Relaxed structures: amorphous SiO2/HfO2 with an oxide layer of 75% Ag and 25% La

Each slab has the added oxide between SiO2 below and HfO2 above. Learned potentials melted, quenched and relaxed it. DFT then relaxed only its middle, for up to 12 steps.

A slab (Ag6Hf24La2O102Si24), relaxed in r2SCAN:
158
Lattice="10.5 0 0 0 10.5 0 0 0 29" pbc="T T F"
O 6.974 1.133 5.359
O 4.211 0.313 5.54
O 9.504 0.503 5.549
O 8.792 3.213 5.549
O 1.548 0.157 5.584
Si 8.408 1.641 5.948
O 10.424 8.464 6.077
Si 5.689 0.572 6.21
O 9.564 5.928 6.197
Si 0.152 10.073 6.243
Si 2.854 0.858 6.256
O 3.076 2.492 6.331
Si 8.686 4.574 6.495
O 7.142 5.053 6.476
O 6.045 9.573 6.704
Si 9.586 7.378 6.974
O 4.683 4.481 7.093
O 8.088 7.968 7.074
O 5.433 1.809 7.247
Si 4.251 2.934 7.392
Si 5.97 5.375 7.54
O 8.391 1.663 7.583
O 5.741 6.997 7.619
Si 6.633 8.383 7.617
O 2.651 0.529 7.866
O 0.504 2.255 7.921
O 0.215 10.229 7.878
O 9.149 4.119 7.988
Si 9.465 2.589 8.385
Si 1.196 0.878 8.5
O 10.138 7.206 8.508
O 3.826 2.789 8.932
O 6.43 4.784 8.976
O 6.766 9.087 9.059
O 9.151 2.298 9.948
O 1.598 1.25 9.995
Si 0.386 7.25 9.964
Si 2.781 2.448 10.14
O 1.963 7.741 10.08
O 4.634 8.188 10.188
O 1.922 3.77 10.437
Si 6.24 8.37 10.442
Si 6.63 5.279 10.523
O 6.944 6.878 10.479
O 0.284 5.757 10.576
Ag 8.583 10.41 10.59
O 9.931 8.284 10.846
Si 3.24 8.204 11.021
O 7.78 4.297 11.116
O 3.646 1.825 11.326
Si 8.769 3.038 11.389
Si 0.946 4.563 11.468
O 5.338 5.152 11.538
O 6.671 9.344 11.632
O 2.988 9.676 11.601
O 10.201 3.583 11.969
O 3.636 7.114 12.226
Si 3.161 0.623 12.356
O 8.286 1.889 12.402
Si 9.901 8.021 12.48
O 1.758 4.955 12.758
Si 4.864 6.109 12.779
O 0.863 7.547 12.838
O 8.794 6.879 12.85
O 1.806 1.056 13.094
O 9.337 9.419 13.21
O 4.462 0.6 13.321
O 6.156 6.945 13.307
La 6.667 0.18 13.57
Hf 2.197 6.563 14.012
Si 7.636 6.777 13.986
O 4.114 5.458 14.051
La 10.408 1.822 14.183
Ag 3.177 3.251 14.289
O 7.688 5.335 14.698
O 2.829 8.263 14.762
O 7.852 8.138 14.904
Si 9.167 9.143 14.889
O 1.111 3.337 15.128
Ag 3.442 0.35 15.31
O 0.032 8.503 15.261
O 8.79 0.11 15.492
O 8.344 2.768 15.598
O 5.722 10.182 15.592
O 1.654 6.037 15.831
Si 8.096 4.352 15.983
Hf 1.713 8.586 16.403
O 1.644 0.133 16.496
Ag 4.901 5.698 16.465
O 9.46 4.989 16.584
Ag 4.63 2.394 16.759
Hf 0.841 4.424 16.788
O 6.84 4.416 16.999
Hf 5.557 9.242 17.265
Hf 8.532 1.313 17.357
O 10.254 2.487 17.433
O 6.387 7.452 17.439
O 2.614 2.835 17.525
O 3.553 8.431 17.47
O 0.374 7.957 17.742
O 6.554 1.947 17.752
O 7.273 10.092 18.14
Hf 1.231 1.293 18.196
O 9.897 0.177 18.403
O 1.593 4.993 18.631
O 4.794 4.74 18.834
O 4.774 10.236 18.934
Hf 6.542 3.726 18.963
O 1.753 10.127 19.239
Hf 3.011 3.847 19.306
Hf 6.89 7.037 19.296
Hf 10.433 8.905 19.325
O 7.71 5.282 19.377
Ag 10.008 5.162 19.526
Hf 3.256 8.793 19.457
Hf 6.426 0.747 19.583
O 8.026 2.133 19.635
O 8.597 7.92 19.837
O 5.14 2.34 19.908
O 1.679 2.384 19.887
O 5.027 7.668 19.913
O 1.595 7.733 19.977
O 3.259 3.818 21.533
O 6.77 3.816 21.536
O 10.266 3.818 21.536
O 3.262 9.066 21.528
O 6.771 9.066 21.53
O 10.265 9.067 21.529
O 3.261 1.289 21.728
O 6.767 1.288 21.725
O 10.263 1.29 21.73
O 3.265 6.538 21.729
O 6.763 6.536 21.724
O 10.262 6.537 21.729
Hf 1.512 2.405 22.02
Hf 5.014 2.403 22.012
Hf 8.515 2.407 22.017
Hf 1.512 7.652 22.01
Hf 5.015 7.653 22.013
Hf 8.514 7.654 22.011
Hf 3.262 5.066 23.12
Hf 6.763 5.069 23.119
Hf 10.263 5.067 23.122
Hf 3.262 10.314 23.115
Hf 6.765 10.318 23.115
Hf 10.263 10.314 23.116
O 1.512 0.96 23.546
O 5.014 0.962 23.538
O 8.513 0.964 23.544
O 1.515 3.771 23.496
O 5.01 3.771 23.484
O 8.518 3.772 23.494
O 1.512 6.214 23.543
O 5.015 6.214 23.546
O 8.509 6.215 23.543
O 1.516 9.017 23.485
O 5.014 9.021 23.483
O 8.517 9.021 23.486

A slab (Ag6Hf24La2O102Si24), relaxed in r2SCAN:
158
Lattice="10.5 0 0 0 10.5 0 0 0 29" pbc="T T F"
O 3.003 5.303 5.359
O 2.218 7.992 5.392
O 0.328 6.162 5.592
O 0.389 10.054 5.629
O 3.007 0.001 5.921
O 3.948 2.685 5.912
Si 1.937 6.441 5.896
O 8.006 0.011 6.05
O 5.602 4.932 6.139
O 9.13 8.247 6.118
Si 4.059 4.326 6.204
Si 1.809 9.397 6.154
O 8.254 5.712 6.356
Si 9.46 9.825 6.412
Si 9.542 6.713 6.47
Si 3.913 1.186 6.631
O 5.473 0.71 6.787
Si 6.841 5.403 7.136
Si 6.946 0.243 7.293
O 2.064 6.485 7.522
O 3.537 4.511 7.685
O 1.465 8.93 7.717
O 9.767 10.467 7.903
O 6.519 6.773 7.959
O 10.076 6.903 7.996
O 3.166 1.264 8.076
O 7.665 1.368 8.244
O 7.048 4.171 8.191
O 6.835 9.361 8.163
Si 1.074 7.456 8.357
Si 9.141 1.09 8.919
Si 6.793 7.977 9.018
O 10.055 2.446 9.154
Si 3.718 4.442 9.297
Si 3.628 1.366 9.605
Si 6.563 4.431 9.728
O 5.116 5.133 9.71
O 3.893 2.928 9.849
O 5.363 8.257 9.776
O 4.902 0.425 9.943
O 0.011 4.867 10.006
O 1.187 7.279 9.961
O 2.589 5.156 10.151
O 7.911 7.703 10.163
O 8.973 0.504 10.425
O 6.601 3.03 10.526
Si 10.272 3.35 10.479
O 2.478 0.855 10.584
O 7.503 5.339 10.656
Si 1.187 5.791 10.669
Si 5.331 9.574 10.71
O 6.842 9.772 11.27
O 1.022 2.865 11.363
Si 7.66 6.723 11.498
O 9.052 3.301 11.564
Si 8.07 0.186 11.729
Si 1.881 1.594 11.891
Si 7.465 3.03 11.901
O 4.452 9.164 12.019
O 6.207 7.097 12.22
O 0.998 5.698 12.261
O 7.336 1.485 12.365
O 0.948 0.437 12.494
O 8.744 6.566 12.66
O 9.022 10.16 12.938
O 2.951 2.134 12.958
O 7.073 3.949 13.136
Si 5.303 8.181 13.055
Ag 2.62 6.409 13.249
Ag 5.029 2.024 13.259
Ag 5.086 5.059 13.557
Si 10.312 0.456 13.663
O 6.259 9.17 13.891
La 9.614 4.323 13.999
O 4.24 7.42 14.001
O 9.971 1.959 14.108
Ag 2.474 9.084 14.123
Ag 8.621 8.02 14.316
Ag 2.319 3.597 14.411
O 0.458 9.94 14.772
O 6.432 1.766 15.076
Hf 6.313 10.292 15.511
O 0.876 4.664 15.587
O 5.057 4.029 15.693
O 7.849 4.108 15.739
Si 6.478 3.222 15.792
O 4.537 9.685 16.03
O 7.928 9.307 16.12
La 1.019 10.162 17.041
O 6.476 2.956 17.431
O 2.725 3.401 17.498
O 2.979 5.885 17.538
O 2.938 0.841 17.631
O 9.599 0.806 17.639
O 9.886 3.384 17.608
Hf 1.045 4.62 17.58
O 9.658 5.884 17.565
O 6.323 0.225 17.702
Hf 4.477 4.443 17.697
O 6.322 5.593 17.689
Hf 8.154 4.418 17.859
Hf 8.307 9.81 18.031
Hf 4.272 9.874 17.994
O 2.531 8.737 18.176
O 10.086 8.729 18.195
O 4.848 8.158 18.926
Hf 2.963 7.066 19.12
Hf 9.68 7.064 19.143
O 7.807 8.154 19.069
Hf 6.335 1.789 19.177
Hf 9.911 2.048 19.213
Hf 2.729 2.084 19.188
O 4.635 3.054 19.197
Hf 6.304 6.844 19.227
O 8.029 3.039 19.376
O 1.083 3.301 19.383
O 1.074 6.154 19.451
O 1.061 0.726 19.624
O 4.528 5.708 19.645
O 4.593 0.541 19.688
O 8.018 0.508 19.707
O 8.102 5.697 19.653
O 2.813 1.723 21.321
O 6.31 1.723 21.317
O 9.811 1.725 21.318
O 2.813 6.97 21.304
O 6.317 6.974 21.303
O 9.82 6.971 21.302
O 2.817 4.441 21.504
O 6.315 4.444 21.496
O 9.815 4.443 21.502
O 2.815 9.695 21.508
O 6.314 9.697 21.512
O 9.816 9.697 21.506
Hf 1.065 0.312 21.8
Hf 4.564 0.312 21.804
Hf 8.066 0.312 21.801
Hf 1.067 5.558 21.784
Hf 4.565 5.56 21.783
Hf 8.066 5.561 21.782
Hf 2.815 2.976 22.902
Hf 6.314 2.979 22.898
Hf 9.813 2.977 22.9
Hf 2.815 8.219 22.892
Hf 6.316 8.221 22.894
Hf 9.817 8.22 22.89
O 1.061 1.678 23.275
O 4.566 1.681 23.278
O 8.063 1.683 23.273
O 1.065 4.121 23.318
O 4.566 4.125 23.318
O 8.062 4.127 23.316
O 1.065 6.922 23.26
O 4.569 6.928 23.255
O 8.068 6.928 23.255
O 1.065 9.364 23.322
O 4.562 9.368 23.327
O 8.068 9.369 23.322

A slab (Ag6Hf24La2O102Si24), relaxed in r2SCAN:
158
Lattice="10.5 0 0 0 10.5 0 0 0 28" pbc="T T F"
O 1.528 5.65 5.026
O 10.086 7.745 5.125
O 2.357 2.89 5.227
O 7.409 8.107 5.213
O 4.692 8.739 5.166
O 2.846 0.21 5.274
O 0.362 1.265 5.301
O 2.122 8.178 5.645
O 3.949 4.829 5.65
Si 0.961 7.053 5.707
O 8.904 10.155 5.695
Si 1.901 1.433 5.789
Si 2.369 4.428 5.78
Si 8.849 8.543 5.846
O 8.444 2.309 5.926
O 6.804 4.389 5.939
Si 3.306 9.261 5.873
Si 5.981 8.136 5.977
Si 9.491 1.085 6.146
Si 5.364 5.053 6.42
O 5.612 6.641 6.46
Si 8.04 3.655 6.75
O 9.398 4.539 7.002
O 1.598 4.3 7.236
O 0.579 6.617 7.224
O 6.166 9.104 7.285
O 1.927 1.31 7.422
O 8.875 8.168 7.42
O 3.611 9.394 7.472
O 9.86 1.13 7.733
Si 0.256 5.11 7.739
O 5.057 4.369 7.851
O 7.438 3.297 8.227
Si 4.966 9.235 8.363
Si 0.757 1.27 8.538
Si 6.09 3.845 8.985
Si 9.067 8.008 9.04
O 0.341 5.147 9.335
O 4.969 7.874 9.269
O 5.096 10.487 9.345
O 0.415 2.602 9.435
O 8.457 6.599 9.538
O 0.104 8.056 9.605
O 1.078 0.204 9.687
O 8.274 9.212 9.787
O 5.287 2.766 9.875
O 6.483 5.05 9.979
Si 10.409 3.893 10.253
O 2.668 7.813 10.31
O 8.844 4.125 10.53
Si 7.913 5.481 10.599
Si 4.225 7.739 10.709
Si 1.147 7.902 10.845
Si 5.332 10.495 10.945
O 6.864 0.393 11.231
Si 0.617 0.256 11.251
Si 4.584 2.673 11.319
O 3.084 3.258 11.322
Si 8.167 9.925 11.254
O 9.507 0.355 11.443
O 4.372 1.087 11.62
O 4.88 9.038 11.561
O 0.59 3.841 11.719
O 4.572 6.551 11.704
O 1.113 9.297 11.741
O 0.834 6.716 11.904
O 1.355 1.383 12.146
O 7.806 5.957 12.129
Si 1.825 2.938 12.3
O 7.877 8.875 12.439
O 5.484 3.283 12.482
Ag 9.531 7.555 12.73
Ag 2.578 5.639 12.807
La 6.208 7.346 13.313
O 7.971 2.912 13.486
Ag 9.504 4.567 13.574
O 2.169 3.461 13.748
Si 6.364 2.975 13.815
Ag 0.724 9.596 14.107
Ag 4.473 0.128 14.285
O 6.292 1.461 14.457
Ag 0.681 6.722 14.685
O 2.756 9.295 14.831
O 5.96 4.119 14.882
O 9.39 10.279 14.945
Hf 8.43 1.543 15.03
O 5.725 8.571 15.058
O 9.938 2.89 15.344
La 2.612 4.05 16.022
O 0.598 5.475 16.501
O 7.752 2.749 16.621
O 0.725 8.156 16.577
O 7.746 0.226 16.702
O 4.471 5.453 16.651
O 7.996 8.112 16.652
Hf 2.445 9.486 16.727
O 0.813 0.21 16.795
O 7.898 5.258 16.837
Hf 6.25 9.268 16.797
O 4.267 2.71 16.895
O 4.4 10.275 16.891
Hf 9.615 3.983 17.031
Hf 6.039 4.055 16.979
Hf 9.589 9.372 16.95
O 1.203 3.075 17.472
O 2.803 7.887 17.951
O 5.943 7.793 18.111
Hf 0.844 6.703 18.185
Hf 7.89 6.72 18.211
Hf 4.498 1.281 18.272
Hf 7.757 1.499 18.329
Hf 4.287 6.533 18.305
Hf 0.71 1.444 18.355
O 6.109 2.635 18.546
O 9.464 2.607 18.508
O 9.643 7.867 18.493
O 6.153 0.068 18.738
O 9.517 0.075 18.686
O 2.595 0.441 18.687
O 6.085 5.327 18.729
O 2.54 5.446 18.746
O 9.686 5.362 18.718
O 0.84 1.29 20.401
O 4.34 1.288 20.402
O 7.843 1.291 20.402
O 0.842 6.538 20.4
O 4.341 6.538 20.397
O 7.841 6.541 20.4
O 0.845 4.012 20.596
O 4.343 4.012 20.597
O 7.843 4.013 20.595
O 0.847 9.263 20.598
O 4.343 9.262 20.598
O 7.843 9.264 20.596
Hf 2.594 5.127 20.884
Hf 6.093 5.127 20.883
Hf 9.594 5.127 20.882
Hf 2.596 10.377 20.887
Hf 6.093 10.377 20.887
Hf 9.595 10.377 20.885
Hf 0.844 2.54 21.985
Hf 4.344 2.542 21.987
Hf 7.844 2.542 21.985
Hf 0.845 7.79 21.984
Hf 4.343 7.789 21.984
Hf 7.842 7.791 21.984
O 2.591 1.249 22.357
O 6.093 1.248 22.357
O 9.594 1.245 22.357
O 2.594 3.69 22.414
O 6.094 3.689 22.411
O 9.594 3.686 22.408
O 2.595 6.498 22.354
O 6.092 6.497 22.354
O 9.592 6.495 22.355
O 2.594 8.939 22.416
O 6.093 8.938 22.413
O 9.594 8.935 22.408

A slab (Ag6Hf24La2O102Si24), relaxed in r2SCAN:
158
Lattice="10.5 0 0 0 10.5 0 0 0 29" pbc="T T F"
O 2.196 9.582 5.324
O 3.457 1.497 5.463
O 4.907 9.695 5.482
O 2.229 6.995 5.609
O 3.56 4.339 5.706
O 10.252 8.343 5.839
Si 3.481 10.419 5.894
Si 1.383 8.343 6.043
O 7.583 8.795 6.094
Si 3.714 2.834 6.393
Si 2.72 5.62 6.373
O 10.402 2.577 6.604
Si 6.082 9.27 6.559
O 9.355 0.16 6.679
O 1.267 4.969 6.693
Si 9.071 9.065 6.75
O 5.261 2.635 6.913
O 6.335 0.138 7.374
Si 0.986 3.529 7.367
O 5.471 8.047 7.423
Si 9.438 1.567 7.46
O 2.467 2.821 7.49
O 3.37 10.364 7.534
O 7.912 2.169 7.613
O 3.667 6.087 7.619
O 1.453 8.596 7.649
Si 6.341 1.71 7.729
O 9.073 8.654 8.338
Si 4.519 7.212 8.431
Si 2.511 9.425 8.552
O 0.241 3.894 8.741
O 10.253 1.353 8.854
O 9.43 6.233 9.079
O 3.45 8.221 9.142
O 5.998 1.678 9.295
O 5.401 6.489 9.531
Si 9.18 7.723 9.65
O 1.689 10.214 9.663
Si 10.14 4.964 9.829
Ag 6.491 9.535 9.805
Si 0.525 0.753 10.158
Ag 5.061 2.984 10.499
O 0.018 8.094 10.521
Ag 7.956 1.573 10.577
O 7.885 7.757 10.593
O 8.949 4.34 10.75
O 0.839 5.631 10.784
O 1.493 1.839 10.958
O 9.885 0.372 11.197
La 6.669 5.682 11.15
Si 0.812 7.096 11.525
O 6.845 0.023 11.858
O 4.545 4.395 11.917
O 2.237 7.775 11.922
O 4.548 9.227 12.132
Ag 9.771 2.957 12.174
Si 2 1.463 12.46
Ag 8.944 9.333 12.515
O 3.448 2.113 12.732
Si 3.04 8.952 12.732
O 2.184 10.358 12.677
O 10.408 6.979 12.877
Si 5.896 9.802 12.88
Si 4.089 3.552 13.205
O 6.182 6.193 13.29
O 0.937 2.193 13.493
O 6.739 8.703 13.754
O 5.392 0.398 14.049
O 5.47 3.081 14.001
O 2.93 4.256 14.133
Ag 3.449 6.366 14.346
O 3.327 8.532 14.264
Si 10.027 6.63 14.423
Si 6.837 7.164 14.358
O 7.704 1.643 14.637
O 8.417 6.767 14.574
Si 6.079 1.762 14.684
O 0.145 5.186 14.806
Hf 1.14 3.422 15.078
O 9.416 10.2 15.242
O 0.108 7.852 15.341
O 1.521 10.189 15.599
Si 8.814 1.13 15.718
O 6.072 7.182 15.793
La 3.676 10.32 15.841
O 9.959 2.293 15.929
Si 0.207 9.381 15.873
O 2.525 2.333 15.985
O 5.622 1.673 16.225
O 8.281 0.999 17.267
O 0.073 9.243 17.519
O 0.84 3.776 17.647
O 4.651 8.927 17.586
O 7.946 6.256 17.714
Hf 6.255 7.607 17.707
O 7.826 8.836 17.744
O 4.369 3.737 17.828
O 0.595 6.457 17.754
Hf 2.588 2.593 17.941
O 7.771 3.442 17.91
Hf 9.721 2.396 18.15
Hf 5.99 2.467 18.063
O 3.851 1.046 18.218
Hf 9.508 7.441 18.176
O 1.071 1.29 18.361
O 5.85 6.134 19.058
O 6.195 0.847 19.213
Hf 0.868 5.193 19.243
Hf 7.846 10.186 19.246
Hf 7.798 4.964 19.292
Hf 4.44 9.967 19.288
Hf 0.68 10.112 19.316
Hf 4.223 5.014 19.427
O 2.658 6.129 19.388
O 9.446 0.895 19.541
O 9.593 3.665 19.726
O 9.506 6.154 19.732
O 2.529 9.317 19.696
O 2.548 3.573 19.793
O 6.06 3.653 19.832
O 6.143 8.832 19.773
O 9.56 8.833 19.792
O 0.81 10.058 21.433
O 4.307 10.057 21.433
O 7.809 10.058 21.435
O 0.811 4.81 21.451
O 4.31 4.809 21.452
O 7.812 4.811 21.451
O 0.812 2.287 21.642
O 4.315 2.284 21.641
O 7.814 2.286 21.643
O 0.811 7.532 21.634
O 4.312 7.532 21.636
O 7.811 7.532 21.635
Hf 2.564 3.401 21.937
Hf 6.063 3.401 21.938
Hf 9.562 3.402 21.937
Hf 2.562 8.649 21.918
Hf 6.062 8.649 21.917
Hf 9.562 8.648 21.918
Hf 0.813 0.812 23.021
Hf 4.313 0.81 23.02
Hf 7.813 0.812 23.022
Hf 0.811 6.068 23.03
Hf 4.311 6.069 23.031
Hf 7.811 6.068 23.032
O 2.56 4.776 23.406
O 6.061 4.777 23.406
O 9.56 4.776 23.407
O 2.563 10.023 23.386
O 6.06 10.023 23.384
O 9.565 10.021 23.386
O 2.563 1.962 23.457
O 6.065 1.961 23.46
O 9.563 1.961 23.459
O 2.56 7.218 23.451
O 6.061 7.219 23.453
O 9.561 7.218 23.453

A slab (Ag6Hf24La2O102Si24), relaxed in r2SCAN:
158
Lattice="10.5 0 0 0 10.5 0 0 0 29" pbc="T T F"
O 2.8 1.732 5.234
O 3.78 4.45 5.327
O 2.109 9.531 5.466
O 5.702 6.305 5.582
O 2.849 6.98 5.659
Si 3.501 2.99 6.016
Si 4.111 5.93 5.978
O 8.087 7.658 6.052
Si 2.239 0.499 6.165
Si 1.842 8.138 6.308
O 0.204 7.961 6.364
O 4.866 2.257 6.506
O 8.111 5.045 6.455
Si 7.133 6.383 6.454
O 0.777 1.049 6.591
O 9.102 10.183 6.569
Si 9.228 8.556 6.822
O 8.94 2.442 6.879
Si 9.775 1.052 7.179
O 2.535 3.349 7.281
O 3.264 0.193 7.446
Si 8.142 3.76 7.48
O 4.159 5.885 7.602
O 6.579 3.515 7.758
O 2.259 8.384 7.877
Si 5.511 2.351 7.98
O 6.653 6.576 7.996
O 4.837 8.443 8.01
Si 3.508 9.333 8.34
Si 5.133 6.892 8.445
O 8.918 8.432 8.412
O 6.283 1.079 8.626
O 9.939 0.973 8.799
Si 2.794 3.078 8.85
O 4.367 2.756 9.049
O 8.663 4.085 8.991
O 1.88 1.85 9.396
O 2.323 4.412 9.714
O 3.496 9.763 9.885
Si 0.408 1.561 9.987
O 4.972 6.65 10.008
Si 8.941 8.573 9.986
Si 6.944 0.68 10.089
O 7.883 9.843 10.201
Si 8.713 3.346 10.41
O 10.252 2.92 10.548
O 10.453 8.844 10.518
O 7.705 2.061 10.587
O 8.547 7.136 10.664
O 5.693 0.289 11.041
Si 1.901 5.049 11.174
O 0.39 0.663 11.3
O 0.386 5.743 11.256
Si 4.324 9.952 11.266
O 8.482 4.543 11.482
Si 9.295 6.012 11.643
O 3.019 6.177 11.63
Si 4.536 6.817 11.572
O 4.614 8.464 11.856
Si 0.035 9.708 11.911
O 1.975 3.783 12.178
O 3.506 0.288 12.354
O 5.641 6.342 12.615
O 9.217 9.388 12.726
O 1.31 9.463 12.925
O 8.878 6.464 13.123
Ag 7.018 4.807 13.446
La 7.209 8.373 13.403
Si 2.376 0.093 13.503
O 1.711 1.563 13.666
Si 2.012 3.17 13.673
O 7.092 0.113 14.014
Ag 0.148 7.834 14.225
O 3.522 3.466 14.25
Ag 6.179 2.203 14.383
Ag 9.297 2.848 14.55
O 0.885 3.893 14.582
O 2.963 9.972 14.853
O 5.87 8.783 15.538
O 10.153 6.423 15.763
Si 3.641 3.571 15.895
Hf 7.433 10.375 15.951
O 8.521 1.583 16.077
O 8.578 8.714 16.052
Ag 7.329 4.315 16.178
Hf 4.26 9.665 16.317
O 5.56 0.739 16.399
O 2.775 2.299 16.424
O 5.206 3.458 16.352
Hf 0.735 4.881 16.446
O 2.9 4.926 16.446
O 9.725 3.724 16.937
Hf 9.273 7.346 17.404
Ag 6.051 7.439 17.588
O 7.801 6.066 17.775
O 3.933 8.323 17.755
O 7.496 0.535 18.032
O 0.381 6.247 18.045
O 3.759 0.386 18.062
O 0.371 1.049 18.111
Hf 9.057 2.125 18.122
Hf 5.577 1.844 18.18
Hf 2.276 1.994 18.344
O 7.077 3.181 18.456
O 1.458 3.815 18.496
O 4.038 2.967 18.851
O 9.255 8.872 18.914
La 3.784 5.326 18.964
O 1.931 8.867 19.503
O 9.326 3.586 19.553
Hf 7.591 4.888 19.566
O 5.778 8.798 19.587
Hf 3.794 9.548 19.558
Hf 0.381 10.082 19.61
Hf 0.336 5.027 19.657
Hf 7.419 9.888 19.676
O 5.83 5.783 19.95
O 5.771 0.861 19.977
O 9.108 0.775 20.078
O 2.124 0.873 20.078
O 9.125 6.124 20.105
O 2.07 5.975 20.153
O 0.416 4.859 21.719
O 3.916 4.858 21.716
O 7.416 4.857 21.718
O 0.415 10.109 21.715
O 3.917 10.107 21.716
O 7.416 10.108 21.717
O 0.416 2.136 21.913
O 3.917 2.134 21.912
O 7.417 2.135 21.914
O 0.418 7.387 21.91
O 3.917 7.385 21.914
O 7.418 7.384 21.913
Hf 2.165 1.023 22.198
Hf 5.667 1.022 22.201
Hf 9.165 1.023 22.2
Hf 2.166 6.273 22.201
Hf 5.666 6.273 22.201
Hf 9.167 6.272 22.201
Hf 0.417 3.608 23.302
Hf 3.917 3.608 23.299
Hf 7.416 3.61 23.302
Hf 0.417 8.857 23.299
Hf 3.917 8.858 23.301
Hf 7.418 8.857 23.3
O 2.166 2.462 23.724
O 5.666 2.462 23.725
O 9.167 2.464 23.726
O 2.17 4.903 23.673
O 5.662 4.903 23.674
O 9.163 4.904 23.675
O 2.165 7.712 23.726
O 5.667 7.712 23.726
O 9.169 7.712 23.726
O 2.165 10.153 23.672
O 5.666 10.152 23.674
O 9.165 10.153 23.674

A slab (Ag6Hf24La2O102Si24), relaxed in r2SCAN:
158
Lattice="10.5 0 0 0 10.5 0 0 0 29" pbc="T T F"
O 2.996 5.014 5.196
O 5.246 6.572 5.536
O 5.366 3.873 5.597
Si 4.455 5.193 5.899
O 7.318 8.254 6.131
O 0.257 4.085 6.16
O 7.016 1.911 6.335
Si 1.819 4.564 6.263
O 10.146 8.079 6.485
Si 5.887 7.631 6.621
O 3.101 0.407 6.717
O 2.465 3.141 6.785
Si 5.922 2.995 6.857
O 1.563 6.036 6.927
O 4.772 8.794 6.874
Si 8.675 8.676 6.969
O 8.685 10.321 7.018
O 2.119 8.527 7.303
Si 8.118 1.306 7.369
Si 0.922 7.451 7.366
Si 3.418 9.474 7.45
Si 3.167 1.871 7.465
O 9.255 2.443 7.48
O 4.739 2.2 7.613
Si 10.026 3.853 7.614
O 4.248 5.209 7.557
O 6.521 4.073 7.948
O 9.201 5.213 8.014
O 6.17 6.789 7.995
O 8.483 7.932 8.395
Si 5.619 5.339 8.467
O 7.323 1.287 8.784
O 0.644 3.569 8.768
O 2.486 1.594 8.92
Si 9.276 6.598 8.913
O 0.328 7.123 8.859
O 3.622 9.763 9.053
Ag 5.814 8.657 9.843
Si 2.75 0.342 9.935
O 9.437 1.031 10.042
O 5.143 5.375 9.999
Si 7.836 0.846 10.249
Si 1.191 3.7 10.311
O 1.282 10.294 10.319
O 2.757 4.177 10.381
O 8.826 6.35 10.438
O 7.46 9.837 10.593
Si 0.22 0.855 10.98
O 0.995 2.286 11.091
Si 4.152 4.613 11.096
O 0.272 4.77 11.069
O 3.627 0.619 11.232
O 7.242 1.927 11.29
O 5.008 3.339 11.581
Si 9.647 5.718 11.724
Si 6.109 2.412 12.329
O 3.877 5.624 12.336
O 10.248 0.373 12.424
O 8.576 4.839 12.556
Ag 7.406 9.213 12.595
O 10.313 6.775 12.71
Si 4 0.357 12.8
Ag 10.239 8.818 12.759
O 5.368 1.188 13.031
O 4.472 9.315 13.021
O 6.212 5.697 13.433
O 6.874 3.177 13.516
Si 7.433 4.681 13.675
O 2.823 0.726 13.802
Si 4.617 5.81 13.792
O 1.518 3.429 14.116
La 0.196 1.648 14.361
O 4.485 7.252 14.507
Si 5.091 8.766 14.459
O 6.696 8.806 14.501
Ag 0.475 6.034 14.597
O 4.092 4.83 14.94
O 7.993 4.812 15.192
O 1.057 10.178 15.528
O 4.462 9.579 15.713
O 8.948 2.386 15.811
Hf 2.49 3.74 15.755
Hf 2.859 0.405 15.871
O 3.884 2.162 15.986
Ag 7.938 9.667 16.152
Si 7.945 3.554 16.27
O 1.085 5.175 16.422
O 1.309 2.113 16.482
O 6.41 3.358 16.698
Ag 0.068 8.89 16.947
La 5.294 5.848 17.263
O 6.593 7.886 17.449
O 8.784 4.069 17.637
O 8.97 0.452 17.692
O 3.619 4.07 17.694
O 3.601 0.321 17.816
O 9.358 7.245 17.764
O 3.926 7.625 17.796
Hf 10.205 2.102 17.875
Hf 4.903 2.204 17.871
O 6.187 0.603 18.035
Hf 10.407 5.558 18.056
Hf 5.23 9.248 18.125
O 0.701 3.71 18.745
O 1.549 8.999 18.998
O 0.796 1.114 19.087
O 6.746 5.781 19.051
O 1.467 6.027 19.149
Hf 7.921 7.513 19.201
O 6.085 3.005 19.281
Hf 7.894 0.281 19.362
Hf 2.579 4.138 19.422
Hf 2.762 7.514 19.415
Hf 2.42 0.237 19.476
Hf 7.685 4.042 19.503
O 6.614 9.13 19.598
O 3.542 2.227 19.667
O 8.854 2.219 19.716
O 3.87 5.684 19.901
O 9.17 5.668 19.857
O 3.999 9.23 19.902
O 9.079 9.211 19.877
O 2.681 0.476 21.526
O 7.932 0.476 21.515
O 2.682 3.954 21.524
O 7.933 3.953 21.516
O 2.695 7.464 21.521
O 7.946 7.464 21.511
O 5.21 0.466 21.721
O 10.462 0.466 21.721
O 5.211 3.959 21.72
O 10.463 3.959 21.722
O 5.221 7.463 21.709
O 10.473 7.463 21.712
Hf 4.094 2.213 22.012
Hf 9.346 2.212 22.005
Hf 4.106 5.712 22.003
Hf 9.359 5.711 21.998
Hf 4.106 9.214 22.005
Hf 9.358 9.213 21.997
Hf 1.436 0.464 23.112
Hf 6.689 0.465 23.104
Hf 1.438 3.959 23.111
Hf 6.689 3.959 23.104
Hf 1.444 7.461 23.105
Hf 6.696 7.462 23.096
O 0.288 2.212 23.535
O 2.732 2.215 23.493
O 5.541 2.214 23.533
O 7.983 2.214 23.484
O 0.299 5.715 23.529
O 2.74 5.712 23.475
O 5.551 5.717 23.525
O 7.99 5.711 23.467
O 0.298 9.209 23.528
O 2.74 9.215 23.477
O 5.552 9.21 23.526
O 7.991 9.216 23.465
